Relaxed structures: amorphous Ni64Al20P16

A learned potential made each cell by melting and quenching, and DFT then relaxed it at 0 K.

A cell of the glass, with its volume free (20 Al, 64 Ni and 16 P atoms), relaxed in r2SCAN:
100
Lattice="10.4834 0 0 0 10.4834 0 0 0 10.4834" pbc="T T T"
Ni 5.864 1.002 0.242
P 2.147 5.414 0.204
Al 10.035 10.321 0.311
Ni 8.264 6.1 0.554
Al 2.01 1.414 0.717
P 5.975 5.368 0.734
Ni 3.943 4.426 0.819
P 9.964 7.535 0.862
Ni 8.883 3.818 0.963
Ni 8.301 8.806 1.149
Ni 0.184 5.593 1.183
Ni 8.158 1.02 1.322
Ni 6.438 3.261 1.266
Ni 1.802 7.626 1.395
Ni 3.893 0.089 1.466
Ni 1.493 3.549 1.493
Al 4.278 8.027 1.596
Ni 6.171 9.689 1.842
Ni 6.538 7.139 1.983
P 1.091 9.682 2.221
Al 10.246 2.008 2.368
P 6.267 1.344 2.451
Al 3.496 3.058 2.738
Ni 5.219 5.271 2.82
Ni 9.063 6.908 2.774
Al 7.598 4.818 2.946
Ni 9.407 10.147 2.925
Ni 2.093 1.152 3.057
Ni 9.947 4.34 3.069
Al 1.75 5.421 3.053
P 7.611 8.625 3.269
Ni 2.958 9.286 3.283
Ni 8.127 2.419 3.417
Ni 5.63 3.005 3.642
Ni 0.838 7.644 3.62
Ni 3.334 7.023 3.665
Ni 4.678 0.589 3.757
Ni 5.407 8.448 3.846
Ni 7.131 0.112 4.152
Ni 0.76 9.945 4.384
Ni 1.299 3.462 4.498
Ni 3.625 4.701 4.525
Ni 7.286 6.732 4.49
P 5.082 6.374 4.758
Ni 9.152 8.466 4.827
Al 9.916 6.1 4.889
P 9.543 3.64 5.034
Ni 3.456 2.324 5.144
P 1.529 1.315 5.181
Al 9.213 0.419 5.333
P 2.016 8.372 5.315
Ni 6.165 4.517 5.388
Ni 1.764 6.187 5.578
Ni 3.133 10.28 5.561
Al 5.72 1.933 5.73
Ni 8.055 2.518 5.915
Al 5.534 9.782 5.856
Ni 4.077 7.96 5.959
P 2.558 4.121 6.297
Ni 10.474 2.138 6.422
Ni 8.319 5.121 6.535
P 8.168 7.438 6.559
Ni 6.186 6.679 6.706
Ni 0.89 10.243 6.744
Ni 7.344 0.445 6.904
Ni 0.363 4.505 6.857
Ni 3.998 5.717 6.913
Ni 10.217 6.994 7.224
Ni 9.029 9.279 7.21
Ni 4.27 3.307 7.394
Al 2.884 1.364 7.45
Ni 2.045 7.977 7.472
P 6.086 4.668 7.583
Ni 6.728 2.67 7.817
Ni 6.601 8.746 7.922
Ni 3.789 9.578 7.907
Al 1.972 5.706 8.142
Ni 9.058 3.369 8.203
P 4.693 7.599 8.191
Al 5.522 0.654 8.299
Ni 9.344 0.878 8.354
P 0.628 2.596 8.446
P 0.354 9.013 8.451
Al 9.159 5.674 8.861
Ni 1.203 0.503 9.093
Ni 4.939 5.543 9.216
Ni 8.992 8.101 9.376
Ni 2.559 3.11 9.515
Ni 7.141 4.478 9.526
Ni 0.517 4.441 9.573
Ni 0.798 7.18 9.625
Ni 3.665 0.887 9.652
Al 4.992 2.966 9.71
Al 7.559 10.067 9.659
Ni 3.301 7.143 9.85
Al 7.83 2.231 9.87
Al 6.632 7.492 10.029
Ni 5.022 9.266 10.056
Al 2.508 9.311 10.213
Ni 10.258 2.165 10.403

A cell of the glass, with its volume free (20 Al, 64 Ni and 16 P atoms), relaxed in r2SCAN:
100
Lattice="10.4665 0 0 0 10.4665 0 0 0 10.4665" pbc="T T T"
Ni 4.856 3.114 0.217
Ni 3.87 8.186 0.619
Ni 6.518 1.329 0.693
Ni 2.125 10.134 0.721
Ni 10.013 2.51 0.831
Ni 2.106 6.192 0.809
Al 8.484 0.19 0.918
P 7.001 3.412 0.943
Al 4.232 0.57 1.064
Ni 6.367 9.272 1.054
Ni 2.169 2.033 1.428
Ni 10.131 6.395 1.468
Ni 5.83 5.124 1.632
P 9.69 8.476 1.55
Ni 8.765 4.436 1.755
Al 3.451 4.126 1.941
Ni 1.054 4.215 1.933
P 5.559 7.402 1.874
Ni 7.718 7.099 1.972
Ni 1.439 8.276 1.956
Ni 0.079 0.379 2.193
Ni 8.155 2.086 2.512
Ni 5.193 2.406 2.475
Ni 3.785 6.428 2.629
Ni 4.514 9.164 2.811
Al 6.437 0.291 2.919
P 1.31 6.306 2.934
P 0.028 2.609 2.981
Ni 2.39 0.135 3.121
Ni 8.446 9.206 3.156
Ni 2.368 2.713 3.746
Ni 10.134 4.997 3.735
Al 7.401 4.541 3.783
Ni 6.041 6.641 3.814
Ni 4.895 4.302 3.999
Al 0.435 9.119 3.966
Al 8.647 6.942 4.152
Ni 2.489 7.643 4.341
Ni 2.337 5.109 4.359
Al 8.643 0.572 4.526
P 4.398 2.226 4.518
Ni 6.575 2.314 4.484
Ni 0.591 1.141 4.577
P 3.444 9.54 4.648
Ni 9.105 2.904 4.72
Ni 5.302 0.072 5.013
P 4.236 6.033 4.996
Al 6.868 8.769 5.109
Ni 0.369 6.784 5.328
Ni 2.905 1.042 5.566
Al 0.794 3.616 5.61
Ni 4.666 7.993 5.727
Ni 9.265 8.897 5.728
Ni 8.877 5.162 5.782
Ni 3.362 3.512 6.023
Ni 6.735 6.393 6.014
P 7.671 2.046 6.284
P 0.752 10.187 6.281
Al 6.449 4.15 6.634
Ni 9.729 1.236 6.727
Ni 5.383 1.849 6.68
Al 2.45 6.829 6.653
Ni 2.776 9.314 6.735
Ni 7.449 0.013 6.782
P 9.356 7.026 7.022
Ni 4.343 5.414 7.213
Ni 0.687 8.231 7.405
Ni 5.265 9.708 7.428
Al 9.152 3.472 7.524
Ni 0.251 5.253 7.489
P 3.568 0.788 7.631
Ni 7.396 8.134 7.598
P 2.137 4.108 7.778
Ni 8.087 5.63 8.061
P 6.006 6.465 8.088
Al 9.266 9.557 8.2
Ni 1.154 0.079 8.392
Al 4.368 3.254 8.395
Ni 4.157 7.565 8.47
Al 7.013 2.195 8.789
Ni 0.621 2.859 8.782
Ni 2.15 6.015 8.83
Ni 5.105 1.03 9.198
Ni 9.271 1.281 9.205
Ni 3.365 9.755 9.197
Ni 6.228 4.626 9.299
Ni 10.06 7.041 9.255
Ni 7.212 10.243 9.278
Ni 2.807 1.658 9.501
P 5.38 9.15 9.546
Ni 8.552 3.658 9.799
Al 1.748 8.136 9.757
Ni 2.48 3.904 10.12
Al 0.241 4.848 10.142
Al 4.163 5.651 10.193
Ni 6.107 7.148 10.188
P 0.839 1.181 10.303
Ni 8.31 8.313 10.287
Ni 10.366 9.616 10.314
Al 8.145 5.896 10.449

A cell of the glass, with its volume free (20 Al, 64 Ni and 16 P atoms), relaxed in r2SCAN:
100
Lattice="10.478 0 0 0 10.478 0 0 0 10.478" pbc="T T T"
Al 7.819 4.87 0.222
P 3.647 1.984 0.265
Ni 10.093 4.029 0.321
Ni 5.394 0.557 0.352
Ni 0.226 10.461 0.514
Ni 4.27 5.395 0.676
P 5.971 6.76 0.717
Ni 4.249 8.2 0.659
P 2.065 8.444 0.781
Ni 6.694 8.98 0.844
P 9.824 1.994 0.987
Ni 1.687 2.029 1.189
Al 1.92 4.485 1.431
Ni 8.065 7.037 1.566
Ni 0.203 8.29 1.906
Ni 7.249 0.752 1.957
Al 5.715 2.733 2.054
Ni 8.2 3.164 2.06
Al 10.01 5.618 2.051
Ni 2.351 6.718 2.056
Ni 6.395 5.104 2.221
Ni 3.798 1.075 2.264
P 5.299 9.849 2.306
Al 1.54 10.474 2.617
Ni 9.785 0.802 2.725
Ni 0.122 3.289 2.703
Al 8.542 9.187 2.687
Ni 5.684 7.637 2.783
Ni 3.343 8.994 2.817
Al 4.093 5.015 3.081
Al 2.252 2.678 3.547
P 7.518 6.38 3.611
Ni 1.336 5.195 3.805
Ni 9.532 7.136 3.771
Ni 5.668 0.701 3.948
P 1.325 7.515 3.898
P 8.997 2.35 4.094
Ni 8.912 4.612 4.072
Ni 3.514 7.014 4.148
Ni 4.496 2.791 4.216
Ni 6.936 2.836 4.211
Ni 8 0.357 4.303
Ni 0.008 9.374 4.386
Ni 3.157 0.52 4.507
Ni 5.71 6.054 4.739
Ni 7.433 8.446 4.75
Al 4.952 9.008 4.779
Ni 0.298 2.833 5.172
P 1.171 0.486 5.362
Ni 2.429 8.863 5.379
Ni 3.67 4.776 5.456
P 5.696 3.946 5.663
Ni 7.962 6.274 5.733
P 1.617 4.457 5.937
Ni 1.755 6.59 5.904
Ni 2.584 2.495 6.021
Al 9.956 7.455 6.034
Al 4.662 1.211 6.189
Ni 8.44 1.739 6.202
Ni 10.026 5.03 6.246
Ni 6.561 10.331 6.241
Ni 7.746 4.007 6.348
Al 8.857 9.897 6.33
Al 4.167 6.981 6.366
Ni 2.553 0.124 7.119
Ni 0.332 1.366 7.139
Al 6.704 7.901 7.069
Ni 0.521 9.287 7.061
Ni 5.921 5.605 7.194
Ni 4.534 9.201 7.171
Ni 4.615 3.311 7.498
Ni 1.027 3.762 7.863
Ni 2.933 5.474 7.854
Al 2.454 8.048 7.9
Al 6.772 1.761 8.028
Al 8.569 5.808 8.02
Ni 0.509 6.631 8.048
Al 9.203 3.057 8.052
Ni 8.947 8.236 8.118
Al 2.528 2.062 8.389
Ni 4.571 0.924 8.563
Ni 6.977 4.1 8.643
Ni 9 0.339 8.657
Ni 6.623 9.708 8.706
P 0.938 0.08 8.824
Ni 4.748 7.149 8.832
P 4.785 4.928 9.01
P 4.552 9.358 9.327
Ni 0.325 2.035 9.53
P 0.911 5.114 9.496
Ni 7.258 7.122 9.521
Ni 0.742 8.536 9.565
Ni 2.827 3.901 9.799
Ni 2.405 6.583 10.028
Ni 5.358 3.083 10.095
Ni 8.069 2.444 10.155
Ni 9.732 6.444 10.18
Ni 2.763 10.399 10.229
P 7.576 0.332 10.317
Al 8.972 8.727 10.461

A cell of the glass, with its volume free (20 Al, 64 Ni and 16 P atoms), relaxed in r2SCAN:
100
Lattice="10.4816 0 0 0 10.4816 0 0 0 10.4816" pbc="T T T"
Al 4.756 0.822 0.037
Al 4.503 8.463 0.024
Ni 9.825 1.317 0.066
P 2.339 3.89 0.273
Ni 2.289 9.242 0.281
Ni 10.165 9.302 0.433
P 9.316 3.54 0.643
Ni 8.442 5.686 0.727
Al 2.229 6.864 0.849
Ni 0.453 5.109 0.895
P 5.666 3.372 1.002
Ni 5.932 5.52 1.06
P 10.033 7.172 1.151
Ni 6.661 1.54 1.403
Ni 1.063 2.552 1.447
Ni 3.675 2.675 1.459
Al 7.179 7.843 1.495
Ni 8.162 10.173 1.536
Al 2.785 0.485 1.918
Ni 5.496 9.735 1.876
P 10.236 0.285 2.029
P 4.243 6.218 2.166
Ni 7.43 4.047 2.275
Ni 9.128 2.225 2.42
Ni 2.501 4.841 2.41
Ni 3.506 8.312 2.356
Ni 1.253 9.216 2.463
Ni 9.525 8.455 2.795
Ni 4.918 4.159 3.055
Ni 0.71 6.524 3.11
Ni 4.857 1.273 3.168
Al 0.332 3.894 3.223
Al 8.604 6.219 3.246
P 6.885 0.161 3.259
Ni 6.149 6.362 3.413
Ni 0.838 1.31 3.56
Al 2.811 2.728 3.704
Ni 7.361 8.575 3.791
Ni 8.982 0.103 4.002
P 8.533 3.638 4.072
Al 5.094 8.588 4.139
Ni 3.579 6.455 4.207
P 2.168 8.136 4.183
Ni 3.129 10.189 4.22
Ni 7.217 1.951 4.333
P 5.187 2.649 4.785
Ni 0.635 9.528 4.835
Al 1.783 5.09 4.97
Ni 9.776 5.086 5.086
Ni 6.652 4.243 5.188
Ni 5.679 0.351 5.373
Ni 3.963 4.263 5.42
Ni 7.641 6.525 5.379
Al 9.154 8.363 5.372
P 1.622 0.856 5.488
Ni 1.016 2.907 5.567
Ni 0.809 7.175 5.598
Ni 3.603 1.662 5.932
Al 5.277 6.316 5.927
Ni 8.891 2.59 6.032
Ni 3.615 8.216 5.97
Al 8.03 0.224 6.238
Ni 6.672 8.629 6.176
Ni 10.306 0.578 6.738
Ni 2.977 6.058 6.873
Ni 2.132 9.808 6.903
P 4.376 10.117 6.915
Al 6.637 2.369 7.031
Al 8.198 4.632 7.036
Ni 0.635 4.736 7.163
Ni 9.349 6.665 7.191
Ni 5.382 4.3 7.521
Ni 0.038 8.743 7.475
P 10.415 2.66 7.575
Al 2.943 3.73 7.581
Ni 1.849 1.629 7.735
Ni 6.856 6.466 7.669
P 1.097 6.833 7.719
Ni 6.327 0.143 7.946
Ni 5.107 8.335 8.08
Ni 4.358 1.857 8.188
P 7.35 8.52 8.258
Ni 2.792 7.862 8.717
Ni 8.836 10.055 8.755
Ni 8.667 3.025 8.945
Al 4.482 6.106 8.866
Ni 3.513 10.166 8.878
Al 0.928 10.319 9.086
Ni 2.12 5.42 9.224
Al 9.8 5.379 9.165
Al 6.89 4.751 9.425
Ni 6.3 2.424 9.459
Ni 0.592 3.311 9.518
Ni 8.75 7.573 9.599
Ni 0.644 7.512 9.715
Ni 4.302 3.87 9.771
Ni 6.403 7.111 9.89
P 7.756 0.971 10.017
Ni 2.479 1.563 10.092
Ni 6.678 9.537 10.145

A cell of the glass, with its volume free (20 Al, 64 Ni and 16 P atoms), relaxed in r2SCAN:
100
Lattice="10.4609 0 0 0 10.4609 0 0 0 10.4609" pbc="T T T"
Ni 2.674 9.686 0.012
Al 7.909 8.441 0.056
Ni 5.611 7.639 0.158
P 0.692 2.733 0.406
Ni 8.838 2.518 0.695
Ni 2.046 4.458 1.003
P 3.563 7.949 0.981
Ni 10.068 8.953 1.024
P 8.914 0.308 1.23
Ni 6.261 4.121 1.207
Al 4.318 5.523 1.235
Ni 9.628 6.596 1.197
P 8.457 4.724 1.258
Al 3.483 1.21 1.386
Ni 5.783 1.748 1.46
Ni 7.089 6.385 1.511
Al 5.659 9.81 1.571
Ni 1.499 7.473 1.707
Al 1.224 10.418 1.872
Ni 1.646 2.4 2.319
Ni 3.919 3.444 2.425
Ni 10.308 4.271 2.433
Ni 5.066 7.608 2.538
Ni 3.276 9.444 2.521
Ni 7.869 8.459 2.583
Ni 7.497 0.7 2.891
Al 9.782 1.983 3.008
P 10.157 7.779 3.011
Ni 7.973 3.584 3.057
P 5.95 2.974 3.198
P 1.994 4.462 3.202
Ni 9.697 10.006 3.244
Ni 4.587 1.086 3.543
Ni 5.258 5.207 3.453
Ni 8.784 6.152 3.477
P 6.756 6.836 3.645
Al 3.037 7.229 3.762
Ni 1.834 0.651 4.024
Ni 0.801 6.105 4.058
Ni 5.983 9.357 4.052
Ni 1.193 8.678 4.32
Al 3.072 2.63 4.568
Ni 0.768 2.988 4.58
P 8.034 9.833 4.685
Al 3.621 9.72 4.842
Al 9.406 4.438 4.959
Ni 3.07 5.186 5.001
Ni 5.082 7.145 5.031
Ni 7.06 5.16 5.127
Al 6.234 1.063 5.184
Ni 5.303 3.292 5.22
Al 10.332 0.672 5.287
Ni 7.635 7.77 5.414
Ni 4.062 1.206 6.214
P 4.947 5.249 6.204
Al 1.533 6.909 6.195
Ni 8.179 0.66 6.447
Ni 9.619 6.406 6.406
Ni 1.71 9.905 6.442
Ni 1.06 4.454 6.518
Ni 3.509 8.179 6.548
Al 9.944 8.744 6.468
Ni 9.748 2.679 6.553
Al 7.456 3.042 6.55
Al 5.734 9.222 6.567
Al 1.659 1.93 6.77
Ni 3.387 3.546 6.857
Ni 7.672 5.383 7.383
Ni 5.718 6.937 7.382
Ni 3.317 5.925 7.563
Ni 10.23 0.546 7.694
Ni 6.136 1.103 7.745
Ni 5.619 3.795 7.777
Ni 7.901 8.197 7.752
P 9.606 4.558 7.972
Ni 3.642 10.212 8.08
P 4.195 2.088 8.302
Ni 0.881 5.898 8.394
Ni 1.807 8.145 8.374
P 8.177 10.274 8.516
Ni 8.434 2.019 8.641
Ni 0.386 2.884 8.683
P 1.494 10.252 8.665
Al 4.101 7.936 8.843
Ni 6.061 9.354 8.924
Al 2.468 4.191 8.993
Ni 9.963 8.956 9.008
Ni 9.116 6.607 9.141
P 6.926 6.578 9.163
Ni 5.137 5.407 9.482
Ni 2.374 1.632 9.62
Ni 7.773 4.496 9.615
Al 6.394 2.615 9.777
Ni 4.79 0.704 9.947
Ni 2.658 6.437 10.101
P 0.573 7.266 10.091
Ni 0.089 0.721 10.211
Ni 10.223 4.623 10.285
Ni 7.212 0.434 10.405
Ni 4.149 3.206 10.391

A cell of the glass, with its volume free (20 Al, 64 Ni and 16 P atoms), relaxed in r2SCAN:
100
Lattice="10.461 0 0 0 10.461 0 0 0 10.461" pbc="T T T"
Ni 4.483 2.227 0.131
Ni 4.859 7.835 0.095
Ni 2.455 6.803 0.194
Ni 7.083 6.581 0.388
Al 1.197 4.405 0.86
Al 0.106 0.824 0.955
Ni 9.467 5.59 1.003
Ni 8.973 8.044 0.983
Ni 2.238 9.452 1.113
P 3.965 0.311 1.174
Ni 2.268 2.059 1.289
P 8.328 3.745 1.424
Ni 5.022 5.724 1.617
P 3.948 3.72 1.764
P 8.164 9.877 1.755
Ni 6.073 0.43 1.866
Ni 8.286 1.59 1.892
Ni 6.194 3.347 1.942
Ni 0.817 7.348 1.985
Al 6.262 8.319 1.978
Al 3.574 7.647 2.241
Ni 0.004 2.762 2.259
Ni 2.709 5.423 2.393
Ni 7.601 5.543 2.517
Ni 4.317 1.9 2.84
P 9.39 6.732 3.043
Ni 0.306 5.04 3.144
Ni 1.175 0.789 3.226
P 1.439 9.083 3.156
Ni 3.518 9.958 3.171
Ni 9.643 9.013 3.261
Ni 2.133 3.179 3.523
Ni 8.608 3.465 3.527
P 5.944 6.298 3.59
Ni 7.288 9.951 3.739
Al 6.667 1.929 3.864
Al 9.4 1.178 4.055
Ni 7.672 7.531 4.116
Ni 5.236 8.334 4.153
Ni 6.525 4.277 4.377
P 2.958 1.346 4.47
P 2.005 5.254 4.465
Ni 4.096 5.985 4.522
Ni 2.764 8.044 4.552
Ni 5.132 0.293 4.697
Al 4.288 3.6 4.651
Ni 0.497 6.997 4.736
Al 0.162 3.389 4.989
Ni 8.9 5.45 4.979
Ni 0.588 9.717 5.114
P 8.752 9.582 5.309
Ni 8.454 2.855 5.76
Ni 6.344 6.106 5.791
Ni 7.238 0.772 5.939
Ni 2.95 10.114 5.886
Ni 2.254 3.747 6.151
Ni 6.919 8.666 6.22
Ni 4.05 1.882 6.286
Ni 2.397 6.275 6.337
Al 4.521 7.474 6.425
P 1.648 8.273 6.419
Al 6.209 3.255 6.517
Ni 9.625 0.732 6.624
P 8.155 6.827 6.707
Ni 9.794 8.275 6.736
Al 10.455 5.592 6.807
P 5.394 10.366 6.798
Ni 4.428 4.805 6.858
Al 1.624 1.56 7.065
Ni 8.087 4.705 7.257
Ni 10.394 3.239 7.478
Ni 1.201 9.83 7.78
Ni 3.661 0.277 8.111
Al 8.231 2.241 8.112
Ni 5.758 1.594 8.199
Ni 6.485 6.554 8.207
Ni 5.272 8.756 8.213
Ni 7.391 10.264 8.157
Al 2.142 4.948 8.289
Ni 1.189 7.193 8.328
Al 3.718 2.862 8.384
P 9.443 9.642 8.453
Ni 3.859 6.578 8.551
Ni 10.405 1.135 8.935
Ni 5.95 3.931 8.87
Ni 9.013 7.228 8.913
Ni 10.405 5.041 9.193
Al 2.995 8.722 9.206
Ni 1.484 2.975 9.454
Al 8.05 4.858 9.555
Al 2.159 0.711 9.77
Al 7.118 8.634 9.797
P 5.337 5.763 9.884
Ni 0.383 9.125 10.013
Ni 5.296 10.358 10.013
Ni 9.488 2.967 10.233
Ni 3.558 4.524 10.22
Ni 8.506 0.257 10.254
P 0.302 6.935 10.321
Al 6.825 1.981 10.375
